Relaxed crystal structures

TlCuPdSe5 (P21/m), relaxed in r2SCAN:
{"group": "P2_1/m", "cell": {"a": 6.189, "b": 7.309, "c": 8.975, "beta": 102.81}, "sites": [["Tl", "2e", 0.239, 0.25, 0.4619], ["Cu", "2e", 0.3854, 0.25, 0.8939], ["Pd", "2a", 0, 0, 0], ["Se", "2e", 0.534, 0.25, 0.1621], ["Se", "2e", 0.769, 0.25, 0.8629], ["Se", "2e", 0.7786, 0.25, 0.6013], ["Se", "4f", 0.1884, 0.5109, 0.784]]}

Rb3Pd2CuTe2 (C2/m), relaxed in r2SCAN:
{"group": "C2/m", "cell": {"a": 10.38, "b": 6.363, "c": 8.115, "beta": 116.03}, "sites": [["Cu", "2b", 0, 0.5, 0], ["Pd", "4e", 0.25, 0.25, 0], ["Te", "4i", 0.7466, 0, 0.2572], ["Rb", "4i", 0.0832, 0, 0.2424], ["Rb", "2d", 0, 0.5, 0.5]]}

Rb3Pd2CuTe2 (Cm), no spin, relaxed in r2SCAN:
{"group": "Cm", "cell": {"a": 10.581, "b": 6.379, "c": 8.128, "beta": 116.97}, "sites": [["Cu", "2a", 0.517, 0, 0], ["Pd", "4b", 0.7353, 0.2342, 0.0185], ["Te", "2a", 0.7479, 0, 0.2957], ["Te", "2a", 0.2574, 0, 0.7871], ["Rb", "2a", 0.0773, 0, 0.2696], ["Rb", "2a", 0.9149, 0, 0.7847], ["Rb", "2a", 0.4964, 0, 0.5256]]}

Cu3TaPdTe4 (P-43m), relaxed in r2SCAN:
{"group": "P-43m", "cell": {"a": 6.058}, "sites": [["Ta", "1a", 0, 0, 0], ["Pd", "1b", 0.5, 0.5, 0.5], ["Cu", "3d", 0.5, 0, 0], ["Te", "4e", 0.2511, 0.2511, 0.2511]]}

Cu2PdWTe4 (P-42m), relaxed in r2SCAN:
{"group": "P-42m", "cell": {"a": 5.903, "c": 6.055}, "sites": [["W", "1a", 0, 0, 0], ["Pd", "1c", 0, 0, 0.5], ["Cu", "2e", 0.5, 0, 0], ["Te", "4n", 0.2565, 0.2565, 0.2471]]}

Cu2PdWTe4 (P-42m), no spin, relaxed in r2SCAN:
{"group": "P-42m", "cell": {"a": 5.821, "c": 6.387}, "sites": [["W", "1a", 0, 0, 0], ["Pd", "1b", 0.5, 0.5, 0.5], ["Cu", "2e", 0.5, 0, 0], ["Te", "4n", 0.2477, 0.2477, 0.2452]]}

Cu2PdWSe4 (P-42m), relaxed in r2SCAN:
{"group": "P-42m", "cell": {"a": 5.632, "c": 5.768}, "sites": [["W", "1a", 0, 0, 0], ["Pd", "1c", 0, 0, 0.5], ["Cu", "2e", 0.5, 0, 0], ["Se", "4n", 0.2503, 0.2503, 0.236]]}

Cu3TaPdTe4 (Cm), relaxed in r2SCAN:
{"group": "Cm", "cell": {"a": 8.552, "b": 8.426, "c": 6.057, "beta": 92.3}, "sites": [["Cu", "2a", 0, 0, 0], ["Cu", "4b", 0.0317, 0.2503, 0.752], ["Pd", "2a", 0.2646, 0, 0.2394], ["Ta", "2a", 0.2803, 0, 0.7575], ["Te", "2a", 0.018, 0, 0.4987], ["Te", "2a", 0.5257, 0, 0.5038], ["Te", "4b", 0.285, 0.266, 1.0031]]}

Cu3NbPdTe4 (P-43m), relaxed in r2SCAN:
{"group": "P-43m", "cell": {"a": 6.06}, "sites": [["Nb", "1a", 0, 0, 0], ["Pd", "1b", 0.5, 0.5, 0.5], ["Cu", "3d", 0.5, 0, 0], ["Te", "4e", 0.2513, 0.2513, 0.2513]]}

Cu3TaPdTe4 (P-42m), relaxed in r2SCAN:
{"group": "P-42m", "cell": {"a": 6.015, "c": 6.052}, "sites": [["Ta", "1a", 0, 0, 0], ["Pd", "1c", 0, 0, 0.5], ["Cu", "2e", 0.5, 0, 0], ["Cu", "1b", 0.5, 0.5, 0.5], ["Te", "4n", 0.2574, 0.2574, 0.2479]]}

RbCuPdTe5 (P21/m), relaxed in r2SCAN:
{"group": "P2_1/m", "cell": {"a": 6.682, "b": 8.036, "c": 9.96, "beta": 102.74}, "sites": [["Rb", "2e", 0.2328, 0.25, 0.4532], ["Cu", "2e", 0.3898, 0.25, 0.8885], ["Pd", "2a", 0, 0, 0], ["Te", "2e", 0.5031, 0.25, 0.1497], ["Te", "2e", 0.7748, 0.25, 0.8754], ["Te", "2e", 0.7807, 0.25, 0.599], ["Te", "4f", 0.1859, 0.505, 0.7908]]}
